Relaxed structures: amorphous Ag9Se91

A learned potential made each cell by melting and quenching, and DFT then relaxed it at 0 K.

A cell of the glass, with its volume free (Ag10Se94), relaxed in r2SCAN+rVV10:
104
Lattice="14.3966 0 0 0 14.3966 0 0 0 14.3966" pbc="T T T"
Se 7.242 7.108 0.266
Se 12.355 11.938 0.4
Se 1.746 13.797 0.431
Se 1.77 5.548 0.527
Se 4.926 7.616 0.457
Se 3.309 2.353 0.735
Se 14.389 10.572 0.834
Se 3.863 4.61 0.986
Ag 8.716 1.485 1.066
Se 9.592 9.506 1.065
Ag 5.901 1.825 1.169
Se 5.637 13.636 1.246
Se 11.319 3.153 1.308
Se 13.53 8.505 1.275
Se 7.296 11.999 1.254
Se 13.705 3.112 1.421
Se 7.594 3.758 1.677
Ag 1.788 7.675 1.845
Se 0.073 13.747 2.098
Se 10.076 14.212 2.62
Se 4.482 10.47 2.688
Se 11.082 6.75 2.822
Se 14.363 1.517 3.02
Se 10.241 10.5 3.037
Se 8.6 12.483 3.249
Se 5.114 7.182 3.526
Se 12.45 8.529 3.489
Se 2.759 9.106 3.706
Se 4.564 1.254 4.025
Ag 8.816 1.521 3.965
Se 14.182 5.022 3.965
Se 1.053 10.813 4.142
Se 11.832 4.972 4.23
Se 3.313 13.572 4.204
Se 3.976 5.115 4.355
Se 4.915 11.834 4.503
Se 12.618 13.15 4.791
Se 2.735 2.376 4.967
Se 7.256 3.135 5.014
Se 8.628 5.028 5.394
Se 6.325 7.88 5.405
Se 0.398 6.397 5.757
Se 11.417 1.913 5.893
Se 11.291 11.517 5.863
Se 14.325 13.952 6.107
Se 0.742 10.389 6.394
Se 13.602 1.924 6.605
Se 4.533 5.38 6.62
Se 9.608 8.732 6.565
Se 4.816 9.053 6.722
Se 11.606 7.472 6.792
Se 6.293 14.071 6.768
Ag 3.693 13.689 6.994
Ag 7.705 1.836 7.234
Se 2.69 1.798 7.256
Se 3.378 7.189 7.534
Se 7.484 12.229 7.599
Se 0.149 5.108 7.719
Se 8.753 5.169 7.735
Se 10.167 1.131 7.808
Se 1.987 11.851 7.834
Ag 10.111 12.717 7.82
Se 10.999 4.728 8.324
Se 13.115 8.541 8.276
Ag 2.437 4.265 8.471
Se 8.286 9.11 8.504
Se 5.721 2.448 9.1
Se 6.609 7.576 9.115
Se 3.304 10.35 9.125
Ag 13.61 2.488 9.317
Se 12.275 13.111 9.438
Se 10.961 2.68 9.541
Se 0.432 0.021 9.717
Se 13.473 6.893 9.923
Se 4.558 4.485 10.002
Se 6.934 12.062 9.957
Se 4.09 13.705 10.227
Se 2.522 1.043 10.32
Se 1.501 9.363 10.287
Se 10.515 8.633 10.55
Se 7.477 2.482 10.612
Se 12.675 11.099 10.645
Se 7.738 6.305 10.803
Se 0.778 3.875 10.911
Se 9.004 11.901 10.948
Se 0.488 11.135 11.48
Se 9.663 14.087 11.649
Se 12.407 8.04 11.824
Se 13.527 14.325 11.776
Se 5.045 9.747 11.936
Se 8.73 8.077 11.973
Se 4.333 4.054 12.234
Se 11.49 4.467 12.29
Se 13.788 4.906 12.547
Se 4.54 13.242 12.529
Se 6.477 1.702 12.613
Ag 2.323 2.543 12.693
Se 4.078 7.78 12.65
Se 3.476 11.224 13.011
Se 0.449 0.909 13.438
Se 8.066 14.312 13.358
Se 11.023 2.465 13.462
Se 10.967 10.583 13.659
Se 7.507 4.909 13.975

A cell of the glass, with its volume free (Ag8Se90), relaxed in r2SCAN+rVV10:
98
Lattice="14.1606 0 0 0 14.1606 0 0 0 14.1606" pbc="T T T"
Se 1.805 5.181 0
Se 5.267 9.461 0.065
Se 8.511 7.664 0.442
Se 11.454 13.63 0.518
Se 3.608 13.88 0.664
Se 7.841 2.473 0.846
Se 0.3 1.845 0.925
Se 4.697 7.401 0.892
Se 12.404 8.833 0.865
Se 1.944 9.006 0.858
Se 6.851 6.178 1.075
Se 1.694 12.665 1.225
Se 12.321 2.772 1.662
Se 0.159 7.826 1.806
Se 8.026 10.891 1.996
Se 5.711 10.666 2.078
Ag 10.083 1.488 2.2
Se 11.037 12.237 2.308
Se 2.395 10.742 2.403
Se 8.884 8.779 2.511
Ag 5.937 2.511 2.554
Se 10.159 4.837 2.596
Se 13.18 11.312 2.792
Se 4.254 0.42 2.857
Se 4.52 4.567 3.293
Se 8.275 0.071 3.474
Se 2.554 1.971 3.591
Se 11.683 6.308 3.63
Se 0.752 4.581 3.782
Se 0.609 0.703 3.888
Se 8.3 4.79 4.039
Se 2.271 6.374 4.535
Ag 8.348 2.323 4.586
Se 13.027 4.937 5.042
Se 5.082 12.329 4.963
Se 13.16 11.17 5.11
Se 9.42 12.946 5.106
Se 5.417 4.861 5.449
Se 6.382 7.077 5.442
Se 0.92 8.07 5.398
Se 4.629 8.573 5.352
Se 11.961 9.131 5.447
Se 12.14 0.111 5.841
Se 0.292 0.379 6.25
Se 11.119 2.211 6.263
Se 3.27 13.08 6.259
Se 9.911 9.679 6.417
Se 6.55 11.232 6.423
Se 9.875 5.477 6.501
Se 3.731 1.177 6.722
Ag 3.235 5.17 6.908
Se 7.985 13.02 6.951
Se 7.633 2.343 7.193
Se 4.02 9.299 7.55
Se 0.606 7.599 7.682
Se 14.102 3.414 7.941
Se 8.128 4.51 7.953
Se 11.39 6.438 8.083
Se 10.009 1.428 8.274
Se 2.875 7.47 8.442
Se 13.489 11.644 8.54
Se 5.041 1.144 8.671
Se 10.421 9.511 8.711
Se 2.044 3.919 8.849
Se 12.471 4.627 9.193
Se 11.214 11.7 9.194
Se 12.046 0.621 9.526
Ag 9.804 3.518 9.828
Se 7.313 7.422 9.754
Se 5.281 4.34 9.937
Se 8.021 11.843 10.122
Se 3.305 0.417 10.187
Se 7.841 0.131 10.344
Se 3.834 10.922 10.544
Se 0.382 12.134 10.588
Se 5.481 6.51 10.885
Se 0.47 6.432 11.037
Se 9.177 7.212 11.213
Se 11.53 2.103 11.275
Se 13.066 8.188 11.393
Se 1.688 10.369 11.381
Se 0.874 2.374 11.496
Se 5.971 2.796 11.593
Se 4.339 12.941 11.586
Ag 3.421 2.347 11.939
Se 9.347 4.981 11.877
Se 8.915 0.526 12.322
Se 7.821 11.232 12.329
Ag 13.645 4.387 12.545
Se 2.297 6.855 12.51
Se 11.575 12.18 12.702
Se 10.049 10.502 12.917
Se 0.026 0.794 13.023
Ag 7.116 4.468 13.282
Se 11.887 7.379 13.26
Se 7.105 0.524 13.913
Se 11.507 3.818 13.851
Se 3.667 3.839 13.987

A cell of the glass, with its volume free (Ag10Se93), relaxed in r2SCAN+rVV10:
103
Lattice="14.3076 0 0 0 14.3076 0 0 0 14.3076" pbc="T T T"
Se 11.001 1.597 0.049
Se 6.942 1.976 0.133
Se 3.558 0.582 0.168
Se 12.555 5.492 0.311
Se 7.829 6.217 0.437
Ag 8.859 3.77 0.664
Se 11.125 11.706 0.652
Se 5.009 7.277 0.94
Se 13.372 12.225 1.093
Se 14.071 3.941 1.199
Se 13.187 7.674 1.238
Se 2.893 8.326 1.17
Se 2.166 13.537 1.532
Se 6.189 13.171 1.611
Se 5.393 11.031 1.97
Se 9.87 13.105 2.02
Ag 4.739 5.221 2.515
Ag 1 6.962 2.536
Se 0.951 1.048 2.579
Se 5.276 2.588 2.55
Se 8.41 6.713 2.572
Se 8.754 9.178 2.699
Se 13.167 10.511 2.835
Ag 7.735 2.772 3.105
Se 11.725 7.187 3.142
Se 10.036 3.745 3.154
Se 11.665 2.053 3.382
Se 2.248 4.915 3.373
Se 13.493 3.5 3.479
Ag 3.484 12.148 3.453
Se 6.913 10.115 3.666
Se 6.415 6.58 4.181
Se 0.767 10.956 4.166
Se 10.228 12.291 4.243
Se 0.039 14.068 4.284
Se 3.67 8.807 4.447
Se 4.128 1.818 4.505
Se 7.592 0.665 4.585
Se 1.269 8.65 4.707
Se 12.39 8.475 4.911
Se 9.745 0.034 5.281
Ag 5.409 13.937 5.419
Se 7.63 5.162 5.634
Se 2.873 5.466 5.568
Se 9.689 6.339 5.761
Se 3.207 12.689 5.985
Se 1.511 0.059 6.141
Se 13.773 5.951 6.381
Se 4.604 3.036 6.533
Se 6.987 12.183 6.468
Se 4.373 9.721 6.564
Se 9.708 2.956 6.728
Se 8.088 9.442 6.806
Se 1.189 4.406 6.867
Se 12.029 3.063 7.151
Se 12.693 0.823 7.299
Se 12.769 11.148 7.311
Se 5.999 8.342 7.44
Se 9.445 7.709 7.632
Se 1.682 8.378 7.918
Se 5.4 1.31 7.955
Se 10.646 11.866 8.004
Se 13.828 7.423 8.212
Se 8.784 1.738 8.509
Se 0.232 12.108 8.58
Se 3.361 0.366 8.707
Se 6.876 12.681 8.693
Ag 10.781 0.071 8.956
Se 3.705 5.609 9.065
Ag 13.651 0.282 9.656
Se 9.758 10.466 9.742
Se 5.06 11.482 9.713
Se 9.773 4.976 9.847
Se 2.922 7.773 9.783
Se 3.078 2.309 10.061
Se 5.77 5.495 10.109
Se 0.684 10.485 10.237
Se 13.747 3.468 10.289
Se 6.095 9.48 10.54
Ag 9.829 2.593 10.745
Se 7.145 0.735 10.935
Se 0.503 5.537 10.898
Se 1.014 1.903 11.143
Se 8.896 6.4 11.406
Se 12.169 8.277 11.428
Se 11.372 10.502 11.424
Se 9.98 0.078 11.529
Ag 5.38 13.275 11.729
Se 12.289 13.765 11.752
Se 6.577 2.595 12.206
Se 5.088 5.943 12.415
Se 0.24 11.414 12.4
Se 3.017 13.968 12.422
Se 3.551 4.23 12.842
Se 10.609 7.289 12.848
Se 5.96 9.619 12.856
Se 10.68 3.462 13.005
Se 1.426 5.293 13.02
Se 2.44 11.086 13.148
Se 2.312 8.674 13.24
Se 7.894 10.763 13.609
Se 13.057 0.742 13.713
Se 7.244 12.998 13.709

A cell of the glass, with its volume free (Ag8Se90), relaxed in r2SCAN+rVV10:
98
Lattice="14.0179 0 0 0 14.0179 0 0 0 14.0179" pbc="T T T"
Se 1.277 5.902 0.106
Se 7.934 10.78 0.092
Se 8.321 6.093 0.173
Ag 5.336 10.053 0.44
Se 2.753 9.278 0.913
Se 3.966 12.622 0.942
Se 0.278 0.387 1.067
Se 4.381 3.735 1.051
Se 9.931 1.942 1.163
Se 12.447 7.383 1.414
Ag 10.888 5.009 1.479
Ag 8.442 8.536 1.478
Se 11.185 10.851 1.456
Se 5.606 0.074 1.661
Se 13.328 3.904 1.809
Se 13.395 11.246 2.106
Se 5.91 8.014 2.165
Se 10.833 8.708 2.519
Se 5.922 4.683 2.561
Se 2.511 12.411 2.836
Se 7.048 12.405 2.816
Se 13.622 1.859 2.874
Se 10.361 0.654 3.075
Ag 0.583 5.809 3.098
Ag 0.042 8.68 3.07
Se 6.984 2.702 3.273
Se 9.45 5.046 3.633
Se 2.258 7.609 4.026
Se 12.765 12.61 4.036
Se 3.464 1.86 4.093
Se 8.261 13.928 4.089
Se 8.668 10.268 4.152
Se 3.699 10.938 4.23
Se 5.49 8.137 4.427
Se 2.574 4.006 4.546
Ag 10.069 2.783 4.793
Se 10.512 6.578 5.044
Se 5.55 2.14 5.081
Se 12.734 5.738 5.406
Se 12.588 3.448 5.524
Se 7.545 8.754 5.504
Se 13.433 9.48 5.586
Se 4.906 12.356 5.672
Se 0.854 0.512 5.776
Se 0.181 12 5.778
Se 1.986 7.139 6.344
Ag 9.396 11.577 6.256
Se 10.991 13.56 6.543
Se 1.661 3.908 6.7
Se 7.689 5.138 6.806
Se 11.47 9.403 6.864
Se 9.555 1.367 7.175
Se 7.379 0.401 7.409
Se 2.019 9.246 7.442
Se 2.481 0.683 7.461
Se 3.534 12.603 7.594
Se 6.229 6.725 7.894
Se 7.301 11.026 7.922
Se 12.443 2.856 7.996
Se 3.54 4.711 8.012
Se 4.128 9.458 8.41
Se 8.78 4.223 8.622
Se 12.396 13.494 8.553
Se 8.849 9.42 8.713
Se 12.378 8.46 8.877
Se 12.612 4.862 8.978
Se 10.372 5.893 9.132
Se 7.442 13.044 9.292
Se 7.439 7.726 9.609
Se 4.867 1.589 9.775
Se 3.421 3.536 9.989
Se 13.492 10.12 10.04
Se 1.239 6.366 10.427
Se 11.065 13.568 10.404
Se 0.701 1.497 10.459
Se 4.043 8.764 10.762
Se 8.276 1.949 10.888
Se 10.553 1.896 11.052
Se 2.871 12.588 11.117
Se 0.531 13.326 11.218
Ag 1.496 8.78 11.468
Se 4.134 0.439 11.687
Se 5.231 10.493 11.733
Se 5.335 5.431 11.842
Se 8.539 9.96 11.97
Se 12.122 10.816 11.953
Se 9.538 5.856 12.105
Se 13.852 6.6 12.228
Se 10.693 8.973 12.294
Se 0.265 2.772 12.427
Se 7.553 0.445 12.795
Se 11.248 4.537 12.864
Se 5.678 3.515 13.128
Se 6.484 7.147 13.131
Se 1.13 10.27 13.573
Se 9.535 0.009 13.763
Se 3.185 7.169 13.846
Se 1.727 1.776 13.947

A cell of the glass, with its volume free (Ag10Se93), relaxed in r2SCAN+rVV10:
103
Lattice="14.2019 0 0 0 14.2019 0 0 0 14.2019" pbc="T T T"
Ag 3.983 3.628 0.139
Se 4.492 8.06 0.12
Se 0.822 7.86 0.153
Ag 10.935 8.878 0.416
Se 11.523 12.492 0.377
Se 0.589 2.525 0.504
Se 12.676 3.548 0.624
Se 7.801 13.621 0.592
Se 7.776 6.283 0.659
Se 3.303 10.072 0.774
Ag 4.963 13.234 0.809
Se 11.302 0.593 0.89
Se 8.556 9.67 1.154
Se 2.114 4.761 1.549
Se 0.745 12.158 1.508
Se 7.396 2.762 1.732
Se 2.161 14.032 1.938
Se 12.827 5.457 1.994
Se 4.931 11.073 2.166
Se 5.021 7.201 2.286
Se 12.627 9.127 2.387
Ag 1.039 9.392 2.386
Se 9.361 3.649 2.482
Se 8.62 12.469 2.603
Se 0.65 1.461 2.831
Se 2.839 6.671 2.899
Se 11.414 0.574 3.201
Se 8.017 8.733 3.26
Se 4.719 1.326 3.392
Se 9.114 0.216 3.785
Se 9.738 7.212 3.765
Se 11.371 10.517 3.799
Ag 1.99 3.527 4.08
Se 12.134 4.657 4.091
Ag 3.346 11.86 4.064
Se 8.683 5.153 4.242
Se 4.539 3.396 4.444
Se 14.193 6.904 4.729
Se 1.1 10.763 4.768
Se 13.747 12.547 4.963
Se 4.35 14.037 5.229
Se 7.196 11.477 5.266
Se 0.817 0.358 5.43
Se 14.142 4.499 5.425
Se 6.052 7.036 5.618
Se 1.825 7.895 5.714
Se 11.745 9.869 5.988
Se 6.567 13.612 5.988
Se 13.248 1.736 6.064
Se 7.256 2.749 6.085
Se 9.628 2.491 6.402
Se 4.914 8.916 6.656
Se 10.518 7.919 6.82
Se 2.763 4.908 6.963
Se 6.781 10.194 7.201
Se 10.482 12.879 7.18
Se 7.443 6.186 7.287
Se 2.84 11.96 7.361
Se 0.836 8.896 7.637
Se 2.884 2.636 7.76
Se 6.563 4.088 7.883
Se 9.818 0.818 8.067
Se 12.621 12.715 8.134
Ag 12.439 1.724 8.616
Ag 3.305 9.889 8.813
Se 0.458 6.943 8.915
Se 11.408 8.559 8.89
Se 2.672 6.167 8.969
Se 3.463 13.548 8.951
Se 0.941 2.46 9.052
Se 11.725 4.245 9.488
Se 9.586 9.874 9.773
Se 7.398 13.274 9.864
Se 5.726 7.527 9.968
Se 9.418 3.903 10.058
Se 6.115 1.039 10.244
Se 6.088 11.403 10.245
Se 12.198 12.568 10.459
Se 1.676 13.6 10.47
Se 4.11 8.878 11.034
Se 1.054 9.871 10.976
Se 12.461 0.593 11.209
Se 1.411 2.732 11.386
Se 6.085 5.796 11.53
Se 9.4 6.762 11.535
Se 10.062 0.607 11.584
Se 13.011 9.699 11.617
Se 4.029 4.604 11.701
Se 0.47 4.868 11.719
Se 12.417 4.246 11.87
Se 2.097 11.799 11.947
Se 9.467 9.158 12.027
Se 9.542 2.79 12.141
Se 6.372 1.521 12.522
Se 6.061 11.104 12.644
Se 8.212 12.119 13.098
Se 13.042 7.835 13.197
Ag 2.648 6.144 13.3
Ag 6.985 8.636 13.433
Se 4.324 1.074 13.629
Se 9.862 6.028 13.688
Se 13.713 12.408 13.728
Se 6.721 4.328 14.155

A cell of the glass, with its volume free (Ag8Se89), relaxed in r2SCAN+rVV10:
97
Lattice="13.9986 0 0 0 13.9986 0 0 0 13.9986" pbc="T T T"
Se 11.532 8.599 0.189
Se 13.838 8.968 0.236
Se 9.058 0.72 0.307
Se 6.787 13.99 0.457
Se 0.068 11.263 0.724
Se 5.583 1.967 0.933
Se 12.709 4.627 0.927
Se 2.685 13.459 1.297
Se 12.001 0.948 1.51
Se 8.942 4.507 1.479
Se 3.163 4.911 1.575
Se 6.506 8.753 1.566
Se 2.135 6.988 1.866
Se 9.309 11.658 2.061
Ag 11.957 12.336 2.091
Se 2.18 1.448 2.418
Se 4.336 12.307 2.479
Se 10.311 6.116 2.812
Se 8.413 2.83 2.96
Se 9.319 9.544 3.149
Se 0.251 6.751 3.311
Se 3.072 10.366 3.285
Se 5.639 7.779 3.515
Se 11.524 9.028 3.63
Se 0.472 0.877 3.917
Se 3.417 4.543 3.945
Se 4.985 2.886 4.32
Se 12.324 3.425 4.312
Se 6.973 13.509 4.304
Se 12.856 12.204 4.644
Se 7.133 3.842 4.68
Se 4.891 9.684 4.665
Se 10.615 4.996 4.79
Ag 1.077 10.92 4.805
Se 1.002 8.092 5.131
Se 10.419 1.025 5.202
Se 9.078 13.045 5.292
Se 0.113 4.266 5.628
Se 11.607 10.515 5.697
Se 1.818 1.03 5.872
Se 7.935 10.042 5.909
Se 8.417 7.777 6.068
Se 5.569 13.97 6.13
Se 5.057 5.954 6.61
Ag 13.006 8.631 7.043
Se 4.818 11.916 7.002
Se 3.003 4.769 7.067
Se 0.486 2.544 7.168
Se 1.257 12.121 7.185
Se 10.414 7.732 7.312
Se 10.748 1.509 7.453
Ag 1.28 6.729 7.506
Se 7.394 2.344 7.632
Se 6.794 10.833 7.942
Ag 8.628 12.848 8.129
Se 12.37 13.898 8.069
Se 8.554 4.283 8.268
Se 2.81 8.87 8.35
Se 11.113 11.933 8.324
Se 0.759 10.244 8.393
Se 3.906 1.364 8.615
Se 5.739 6.988 8.557
Se 12.981 6.669 8.926
Se 3.762 3.621 9.069
Se 1.803 0.454 9.484
Se 7.427 0.795 9.544
Ag 9.883 6.833 9.634
Se 7.117 5.403 9.743
Se 8.734 9.36 9.721
Se 0.284 3.894 10.262
Se 12.034 3.256 10.373
Se 9.542 1.033 10.616
Se 3.023 8.807 10.714
Se 5.365 11.018 10.66
Se 13.594 7.652 11.002
Ag 12.497 0.861 11.139
Se 13.072 12.374 11.1
Se 1.425 2.032 11.191
Se 6.93 9.207 11.209
Se 1.825 6.873 11.32
Se 5.31 3.181 11.537
Se 9.985 5.523 11.808
Se 10.675 9.262 11.991
Se 4.938 5.397 12.219
Se 10.154 11.509 12.461
Se 9.196 2.298 12.586
Se 0.805 12.138 12.587
Se 4.798 11.686 12.84
Ag 12.289 6.206 12.927
Se 8.428 6.879 13.037
Se 4.094 1.941 13.119
Se 13.433 1.122 13.742
Se 3.388 9.976 13.664
Se 6.723 5.43 13.824
Se 0.304 3.395 13.892
Se 4.906 8.2 13.939
Se 8.355 11.138 13.89
